Relaxed structures from a DFT study of interstitial Ni at the Frank partial of interstitial type in Si (Fd-3m)

They can include metastable forms and reference structures, such as a clean host or a free molecule. Learned potentials proposed many of the starting structures, and made any amorphous part.

The defect in the dipole's cell (NiSi624, charge -2), relaxed in r2SCAN:
625
Lattice="20.0514 -20.3168 -0.0005 20.2121 20.3168 -0.0013 0 0 15.3992" pbc="T T T"
Si 25.345 -12.402 0.019
Si 18.631 -9.754 0.018
Si 14.102 -9.136 0.004
Si 20.883 -9.012 0.038
Si 14.131 -6.748 0.043
Si 25.56 6.78 0.037
Si 18.808 9.02 0.037
Si 25.595 9.171 0
Si 21.059 9.767 0.016
Si 14.339 12.395 0.018
Si 25.362 -10.06 0.057
Si 27.649 -9.535 0.101
Si 27.647 -7.156 0.115
Si 20.916 -6.659 0.078
Si 29.917 -6.587 0.126
Si 23.198 -5.976 0.097
Si 16.364 -5.885 0.066
Si 23.254 -3.597 0.137
Si 16.386 -3.507 0.117
Si 11.807 -2.801 0.119
Si 18.662 -2.734 0.126
Si 21.038 2.746 0.124
Si 27.841 3.061 0.08
Si 23.311 3.525 0.111
Si 16.454 3.606 0.138
Si 23.331 5.905 0.063
Si 16.5 5.981 0.098
Si 9.773 6.556 0.13
Si 18.779 6.668 0.076
Si 12.04 7.136 0.117
Si 12.04 9.515 0.099
Si 14.324 10.052 0.056
Si 29.932 -4.199 0.165
Si 25.546 -2.887 0.161
Si 18.717 -0.364 0.19
Si 20.991 0.374 0.188
Si 14.168 2.897 0.166
Si 9.753 4.161 0.175
Si 25.591 -0.455 0.276
Si 14.181 0.48 0.28
Ni 29.573 1.692 0.256
Si 11.922 -0.291 0.425
Si 27.931 0.119 0.428
Si 8.3 -1.34 1.472
Si 6.012 -1.139 1.597
Si 33.647 1.155 1.592
Si 31.365 1.385 1.593
Si 19.731 -19.147 1.749
Si 35.831 -1.944 1.741
Si 33.721 -1.107 1.682
Si 5.948 1.122 1.653
Si 3.837 1.951 1.738
Si 37.795 1.982 1.732
Si 22.083 18.345 1.73
Si 19.935 19.157 1.749
Si 17.539 -15.991 1.837
Si 6.404 -4.774 1.839
Si 8.52 -3.635 1.841
Si 33.289 4.817 1.849
Si 22.139 16.003 1.833
Si 24.107 -16.066 1.868
Si 19.736 -15.204 1.854
Si 26.433 -13.258 1.943
Si 13.059 -13.176 1.875
Si 19.733 -12.872 1.898
Si 15.242 -12.21 1.892
Si 21.971 -12.149 1.918
Si 15.254 -9.853 1.927
Si 10.797 -9.555 1.894
Si 17.485 -9.009 1.947
Si 10.869 -7.185 1.888
Si 33.328 -4.739 1.894
Si 35.623 -4.247 1.867
Si 31.169 3.696 1.876
Si 6.353 4.734 1.897
Si 28.819 7.221 1.895
Si 22.209 9.027 1.944
Si 28.894 9.591 1.893
Si 24.439 9.881 1.924
Si 17.713 12.153 1.917
Si 24.452 12.24 1.885
Si 19.95 12.88 1.895
Si 26.638 13.216 1.866
Si 13.253 13.251 1.943
Si 19.943 15.213 1.852
Si 28.736 -10.45 2.029
Si 21.996 -9.814 1.96
Si 24.273 -9.193 1.984
Si 31.003 -7.513 2.038
Si 24.3 -6.831 2.019
Si 17.512 -6.647 1.988
Si 26.581 -6.219 2.044
Si 12.976 -6.008 1.972
Si 19.775 -5.88 2.006
Si 12.977 -3.579 2.035
Si 19.815 -3.517 2.046
Si 15.232 -2.724 2.049
Si 24.456 2.741 2.046
Si 19.886 3.528 2.045
Si 19.922 5.892 2.004
Si 26.706 6.054 1.978
Si 13.109 6.204 2.046
Si 22.184 6.664 1.985
Si 15.39 6.825 2.019
Si 8.688 7.489 2.04
Si 15.415 9.188 1.983
Si 17.692 9.817 1.959
Si 10.955 10.428 2.029
Si 26.621 -3.815 2.079
Si 22.104 -2.792 2.062
Si 22.141 -0.415 2.114
Si 17.576 0.426 2.122
Si 17.6 2.801 2.065
Si 10.79 3.154 2.135
Si 26.69 3.635 2.053
Si 13.07 3.799 2.082
Si 28.912 -3.229 2.155
Si 15.312 -0.332 2.177
Si 24.412 0.345 2.16
Si 10.879 0.718 2.426
Si 28.838 -0.827 2.467
Si 8.826 -0.069 3.334
Si 30.859 0.033 3.394
Si 5.035 -1.933 3.544
Si 34.629 1.947 3.543
Si 32.547 -1.601 3.611
Si 2.879 -1.163 3.646
Si 36.785 1.174 3.646
Si 7.149 1.592 3.573
Si 20.748 -18.345 3.678
Si 36.833 -1.141 3.665
Si 2.835 1.151 3.662
Si 18.921 18.355 3.679
Si 20.815 -16.002 3.774
Si 23.034 -15.267 3.796
Si 16.445 -15.221 3.77
Si 23.064 -12.953 3.84
Si 16.406 -12.897 3.811
Si 18.622 -12.097 3.827
Si 11.942 -10.215 3.82
Si 9.718 -6.533 3.803
Si 5.197 -4.222 3.754
Si 9.746 -4.148 3.79
Si 32.253 -3.889 3.822
Si 7.439 3.877 3.818
Si 29.924 4.191 3.803
Si 34.487 4.239 3.759
Si 29.967 6.57 3.812
Si 32.092 7.741 3.801
Si 27.748 10.247 3.82
Si 21.065 12.109 3.824
Si 27.809 12.609 3.796
Si 23.282 12.913 3.807
Si 16.62 12.956 3.839
Si 23.239 15.237 3.764
Si 16.646 15.271 3.795
Si 18.863 16.01 3.772
Si 25.346 -12.4 3.869
Si 25.364 -10.057 3.907
Si 18.631 -9.755 3.868
Si 14.096 -9.143 3.855
Si 20.883 -9.013 3.888
Si 14.129 -6.752 3.893
Si 20.914 -6.662 3.927
Si 23.194 -5.979 3.947
Si 16.362 -5.887 3.916
Si 23.331 5.904 3.915
Si 16.5 5.981 3.947
Si 18.779 6.668 3.926
Si 25.557 6.79 3.898
Si 18.808 9.019 3.887
Si 25.593 9.177 3.856
Si 21.059 9.767 3.866
Si 14.325 10.051 3.907
Si 14.34 12.395 3.869
Si 27.651 -9.531 3.95
Si 27.652 -7.151 3.966
Si 29.924 -6.593 3.986
Si 29.947 -4.208 4.039
Si 23.241 -3.603 3.986
Si 16.385 -3.509 3.966
Si 25.527 -2.899 4.011
Si 11.807 -2.8 3.969
Si 18.662 -2.735 3.975
Si 18.719 -0.365 4.037
Si 20.994 0.373 4.032
Si 21.036 2.745 3.975
Si 27.888 2.806 3.951
Si 14.169 2.897 4.016
Si 23.308 3.523 3.965
Si 16.455 3.606 3.987
Si 9.753 4.16 4.026
Si 9.773 6.555 3.98
Si 12.04 7.135 3.967
Si 12.04 9.515 3.951
Si 25.517 -0.478 4.121
Si 14.18 0.48 4.129
Si 11.921 -0.291 4.275
Si 27.778 0.277 4.259
Si 8.298 -1.34 5.322
Si 31.377 1.342 5.346
Si 6.011 -1.139 5.447
Si 33.742 -1.114 5.534
Si 5.947 1.122 5.503
Si 33.666 1.148 5.454
Si 19.732 -19.147 5.599
Si 35.848 -1.948 5.598
Si 3.835 1.951 5.588
Si 37.797 1.982 5.582
Si 22.083 18.347 5.58
Si 19.934 19.157 5.601
Si 24.107 -16.066 5.718
Si 17.541 -15.991 5.688
Si 19.738 -15.204 5.705
Si 13.048 -13.198 5.72
Si 19.736 -12.871 5.748
Si 15.234 -12.221 5.739
Si 10.795 -9.556 5.743
Si 10.869 -7.186 5.737
Si 6.404 -4.772 5.689
Si 33.336 -4.741 5.749
Si 35.63 -4.25 5.72
Si 8.52 -3.634 5.691
Si 31.16 3.646 5.69
Si 6.353 4.734 5.747
Si 33.275 4.789 5.69
Si 28.815 7.219 5.742
Si 28.894 9.589 5.744
Si 24.451 12.242 5.738
Si 19.95 12.881 5.745
Si 26.636 13.218 5.717
Si 19.943 15.213 5.702
Si 22.139 16.005 5.682
Si 26.433 -13.258 5.793
Si 21.973 -12.148 5.769
Si 15.249 -9.861 5.776
Si 21.998 -9.812 5.81
Si 24.275 -9.189 5.833
Si 17.481 -9.014 5.796
Si 17.508 -6.651 5.837
Si 12.975 -6.008 5.821
Si 26.717 6.024 5.814
Si 22.183 6.663 5.836
Si 22.208 9.027 5.795
Si 15.415 9.187 5.833
Si 17.691 9.816 5.809
Si 24.437 9.884 5.777
Si 17.714 12.152 5.767
Si 13.256 13.25 5.796
Si 28.737 -10.449 5.879
Si 31.006 -7.516 5.894
Si 24.301 -6.826 5.868
Si 26.584 -6.212 5.893
Si 19.771 -5.884 5.855
Si 26.621 -3.804 5.927
Si 12.977 -3.579 5.884
Si 19.809 -3.52 5.896
Si 22.096 -2.796 5.913
Si 15.232 -2.724 5.898
Si 24.463 2.732 5.893
Si 17.599 2.8 5.915
Si 19.885 3.527 5.896
Si 26.717 3.587 5.87
Si 13.07 3.797 5.931
Si 19.921 5.891 5.854
Si 13.11 6.202 5.894
Si 15.39 6.825 5.869
Si 8.688 7.489 5.89
Si 10.956 10.427 5.882
Si 28.901 -3.165 5.978
Si 22.123 -0.42 5.968
Si 15.312 -0.333 6.026
Si 24.385 0.338 6.019
Si 17.576 0.425 5.97
Si 10.79 3.153 5.985
Si 28.809 -0.722 6.268
Si 10.88 0.718 6.276
Si 8.826 -0.068 7.183
Si 30.85 0.071 7.199
Si 5.033 -1.931 7.395
Si 32.528 -1.589 7.444
Si 7.149 1.592 7.422
Si 34.64 1.945 7.401
Si 20.745 -18.346 7.531
Si 2.877 -1.163 7.497
Si 36.84 -1.141 7.522
Si 2.833 1.151 7.513
Si 36.794 1.174 7.499
Si 18.926 18.354 7.534
Si 20.816 -16.002 7.625
Si 23.035 -15.267 7.646
Si 16.441 -15.222 7.617
Si 5.196 -4.22 7.605
Si 9.746 -4.149 7.639
Si 29.938 4.167 7.638
Si 34.482 4.236 7.606
Si 29.969 6.555 7.65
Si 32.09 7.734 7.646
Si 27.808 12.607 7.646
Si 23.237 15.241 7.614
Si 16.65 15.269 7.647
Si 18.866 16.01 7.624
Si 23.065 -12.953 7.69
Si 16.404 -12.899 7.659
Si 25.347 -12.399 7.718
Si 18.621 -12.098 7.676
Si 11.941 -10.22 7.667
Si 18.63 -9.756 7.717
Si 14.094 -9.146 7.703
Si 20.882 -9.014 7.737
Si 14.128 -6.755 7.742
Si 9.718 -6.534 7.652
Si 32.248 -3.879 7.667
Si 7.438 3.877 7.668
Si 25.565 6.768 7.737
Si 18.807 9.02 7.737
Si 25.597 9.163 7.7
Si 21.057 9.767 7.715
Si 27.746 10.245 7.667
Si 21.064 12.11 7.674
Si 14.343 12.393 7.721
Si 23.278 12.919 7.655
Si 16.622 12.955 7.691
Si 25.365 -10.056 7.756
Si 27.652 -9.53 7.799
Si 27.651 -7.148 7.814
Si 20.912 -6.663 7.777
Si 29.917 -6.57 7.825
Si 23.192 -5.98 7.796
Si 16.36 -5.889 7.766
Si 23.238 -3.604 7.835
Si 16.383 -3.511 7.816
Si 11.807 -2.8 7.819
Si 18.658 -2.737 7.825
Si 21.037 2.743 7.824
Si 27.882 2.809 7.809
Si 23.312 3.519 7.812
Si 16.454 3.605 7.837
Si 23.333 5.899 7.763
Si 16.499 5.98 7.797
Si 9.773 6.555 7.829
Si 18.778 6.668 7.776
Si 12.041 7.131 7.817
Si 12.042 9.508 7.799
Si 14.325 10.05 7.757
Si 29.935 -4.172 7.868
Si 25.524 -2.899 7.861
Si 18.711 -0.366 7.888
Si 20.982 0.372 7.886
Si 14.168 2.896 7.866
Si 9.753 4.16 7.875
Si 25.509 -0.479 7.973
Si 14.182 0.479 7.98
Si 11.923 -0.291 8.125
Si 27.764 0.29 8.113
Si 8.299 -1.339 9.171
Si 31.373 1.354 9.168
Si 6.012 -1.139 9.297
Si 33.66 1.15 9.303
Si 35.831 -1.945 9.444
Si 33.72 -1.113 9.379
Si 5.947 1.122 9.353
Si 3.836 1.951 9.438
Si 37.794 1.982 9.438
Si 22.083 18.347 9.435
Si 19.73 -19.147 9.453
Si 17.539 -15.991 9.536
Si 6.404 -4.771 9.539
Si 8.52 -3.634 9.54
Si 31.163 3.651 9.539
Si 33.278 4.792 9.54
Si 22.139 16.004 9.535
Si 19.934 19.157 9.456
Si 24.106 -16.066 9.568
Si 19.737 -15.204 9.553
Si 26.433 -13.258 9.642
Si 13.049 -13.196 9.567
Si 19.734 -12.872 9.597
Si 15.234 -12.221 9.587
Si 21.972 -12.149 9.618
Si 15.249 -9.861 9.625
Si 10.795 -9.559 9.59
Si 17.481 -9.014 9.645
Si 10.869 -7.188 9.585
Si 33.332 -4.737 9.595
Si 35.627 -4.248 9.567
Si 6.353 4.734 9.596
Si 28.819 7.209 9.584
Si 22.208 9.027 9.642
Si 28.895 9.582 9.588
Si 24.436 9.886 9.615
Si 17.714 12.152 9.619
Si 24.45 12.244 9.581
Si 19.95 12.881 9.596
Si 26.636 13.218 9.565
Si 13.254 13.252 9.643
Si 19.944 15.213 9.554
Si 28.736 -10.451 9.727
Si 21.996 -9.814 9.659
Si 24.274 -9.191 9.683
Si 31.004 -7.519 9.726
Si 24.299 -6.828 9.718
Si 17.507 -6.652 9.686
Si 26.581 -6.215 9.742
Si 12.975 -6.009 9.67
Si 19.77 -5.885 9.705
Si 12.977 -3.58 9.734
Si 19.807 -3.522 9.746
Si 15.232 -2.725 9.749
Si 24.462 2.73 9.745
Si 19.884 3.527 9.744
Si 26.716 3.586 9.728
Si 19.921 5.891 9.703
Si 26.717 6.023 9.667
Si 13.109 6.202 9.746
Si 22.182 6.663 9.682
Si 15.39 6.824 9.72
Si 8.687 7.488 9.739
Si 15.415 9.187 9.684
Si 17.692 9.816 9.66
Si 10.955 10.425 9.723
Si 26.618 -3.808 9.775
Si 28.898 -3.168 9.825
Si 22.093 -2.797 9.763
Si 22.116 -0.421 9.818
Si 17.577 0.425 9.824
Si 17.599 2.8 9.765
Si 10.79 3.153 9.835
Si 13.07 3.798 9.782
Si 15.313 -0.333 9.878
Si 24.376 0.335 9.869
Si 28.798 -0.725 10.109
Si 10.88 0.718 10.125
Si 8.827 -0.069 11.033
Si 30.839 0.085 11.021
Si 5.037 -1.932 11.245
Si 32.506 -1.584 11.293
Si 2.881 -1.163 11.348
Si 7.15 1.593 11.272
Si 34.624 1.945 11.256
Si 20.748 -18.346 11.381
Si 36.824 -1.142 11.371
Si 2.835 1.151 11.363
Si 36.781 1.173 11.352
Si 18.914 18.355 11.385
Si 20.814 -16.003 11.474
Si 23.033 -15.268 11.496
Si 16.443 -15.222 11.466
Si 23.063 -12.955 11.54
Si 16.403 -12.898 11.508
Si 18.62 -12.098 11.525
Si 11.942 -10.217 11.516
Si 9.719 -6.533 11.499
Si 5.197 -4.222 11.455
Si 9.746 -4.148 11.488
Si 32.244 -3.88 11.515
Si 7.439 3.877 11.518
Si 29.937 4.17 11.485
Si 34.484 4.239 11.455
Si 29.973 6.558 11.498
Si 32.093 7.737 11.494
Si 25.591 9.181 11.541
Si 27.749 10.245 11.512
Si 21.066 12.109 11.524
Si 27.809 12.607 11.493
Si 23.282 12.913 11.505
Si 16.619 12.957 11.541
Si 23.239 15.237 11.464
Si 16.646 15.272 11.497
Si 18.863 16.01 11.474
Si 25.345 -12.402 11.568
Si 25.361 -10.061 11.605
Si 18.629 -9.757 11.567
Si 27.648 -9.536 11.648
Si 14.095 -9.145 11.553
Si 20.881 -9.016 11.587
Si 14.129 -6.754 11.592
Si 20.91 -6.665 11.626
Si 23.189 -5.984 11.646
Si 16.362 -5.888 11.616
Si 23.33 5.904 11.61
Si 16.5 5.98 11.647
Si 18.779 6.668 11.626
Si 25.554 6.797 11.571
Si 18.808 9.019 11.587
Si 12.04 9.515 11.648
Si 21.058 9.767 11.565
Si 14.324 10.052 11.607
Si 14.339 12.396 11.569
Si 27.647 -7.158 11.662
Si 29.919 -6.601 11.66
Si 29.938 -4.22 11.69
Si 23.234 -3.609 11.685
Si 16.385 -3.509 11.667
Si 25.519 -2.91 11.711
Si 11.807 -2.8 11.668
Si 18.661 -2.736 11.677
Si 18.717 -0.365 11.742
Si 20.992 0.373 11.743
Si 21.035 2.745 11.673
Si 27.888 2.799 11.662
Si 14.168 2.896 11.716
Si 23.307 3.523 11.659
Si 16.454 3.606 11.687
Si 9.753 4.16 11.725
Si 9.773 6.556 11.679
Si 12.04 7.136 11.666
Si 25.497 -0.488 11.817
Si 14.181 0.479 11.83
Si 11.922 -0.291 11.974
Si 27.747 0.259 11.962
Si 8.301 -1.34 13.021
Si 31.336 1.362 13.005
Si 6.014 -1.139 13.147
Si 33.696 -1.107 13.232
Si 5.949 1.122 13.203
Si 33.63 1.156 13.156
Si 19.73 -19.147 13.301
Si 35.812 -1.94 13.296
Si 3.838 1.951 13.288
Si 37.793 1.981 13.285
Si 22.083 18.345 13.281
Si 19.935 19.157 13.301
Si 24.107 -16.066 13.418
Si 17.537 -15.992 13.387
Si 19.734 -15.206 13.404
Si 13.053 -13.189 13.416
Si 19.731 -12.874 13.447
Si 15.238 -12.217 13.437
Si 10.797 -9.555 13.439
Si 10.868 -7.185 13.434
Si 6.405 -4.774 13.388
Si 33.328 -4.735 13.444
Si 35.622 -4.245 13.417
Si 8.521 -3.635 13.39
Si 31.162 3.672 13.392
Si 6.353 4.734 13.446
Si 33.282 4.8 13.387
Si 28.825 7.217 13.432
Si 28.895 9.587 13.438
Si 24.452 12.24 13.434
Si 19.95 12.88 13.445
Si 26.638 13.215 13.414
Si 19.943 15.213 13.402
Si 22.139 16.003 13.383
Si 26.433 -13.258 13.492
Si 21.968 -12.154 13.468
Si 15.252 -9.857 13.475
Si 21.991 -9.82 13.509
Si 24.267 -9.202 13.533
Si 17.484 -9.011 13.495
Si 17.511 -6.649 13.537
Si 12.976 -6.008 13.52
Si 26.689 3.656 13.52
Si 26.703 6.068 13.494
Si 22.183 6.664 13.533
Si 22.209 9.027 13.493
Si 15.415 9.188 13.533
Si 17.691 9.817 13.509
Si 24.439 9.881 13.47
Si 17.713 12.153 13.468
Si 13.251 13.254 13.493
Si 28.736 -10.45 13.578
Si 31.001 -7.512 13.583
Si 24.289 -6.843 13.567
Si 26.566 -6.239 13.591
Si 19.774 -5.881 13.556
Si 26.602 -3.843 13.622
Si 12.977 -3.579 13.584
Si 19.815 -3.517 13.598
Si 28.887 -3.273 13.635
Si 22.103 -2.792 13.616
Si 15.232 -2.724 13.599
Si 24.46 2.741 13.589
Si 17.599 2.8 13.615
Si 19.885 3.528 13.595
Si 13.07 3.799 13.631
Si 19.922 5.892 13.554
Si 13.109 6.204 13.595
Si 15.39 6.825 13.569
Si 8.687 7.489 13.589
Si 10.954 10.43 13.577
Si 22.14 -0.415 13.676
Si 15.312 -0.332 13.727
Si 24.411 0.344 13.732
Si 17.576 0.426 13.673
Si 10.79 3.154 13.685
Si 28.79 -0.887 13.871
Si 10.88 0.718 13.975
Si 30.772 -0.009 14.773
Si 8.827 -0.069 14.883
Si 5.036 -1.933 15.094
Si 7.151 1.592 15.122
Si 34.623 1.955 15.093
Si 20.748 -18.346 15.229
Si 32.506 -1.581 15.165
Si 2.88 -1.164 15.196
Si 36.829 -1.14 15.214
Si 2.836 1.15 15.212
Si 36.779 1.175 15.198
Si 18.917 18.355 15.229
Si 20.815 -16.003 15.324
Si 23.034 -15.268 15.345
Si 16.441 -15.22 15.318
Si 5.198 -4.223 15.304
Si 9.746 -4.149 15.339
Si 29.96 4.247 15.34
Si 34.479 4.246 15.309
Si 32.114 7.764 15.347
Si 27.809 12.606 15.344
Si 23.239 15.237 15.314
Si 16.645 15.272 15.345
Si 18.862 16.011 15.322
Si 23.063 -12.955 15.39
Si 16.403 -12.896 15.36
Si 18.621 -12.096 15.376
Si 11.949 -10.199 15.367
Si 9.719 -6.535 15.351
Si 32.24 -3.88 15.366
Si 7.439 3.877 15.368
Si 29.996 6.618 15.358
Si 27.749 10.243 15.365
Si 21.065 12.109 15.374
Si 23.282 12.914 15.355
Si 16.619 12.957 15.389
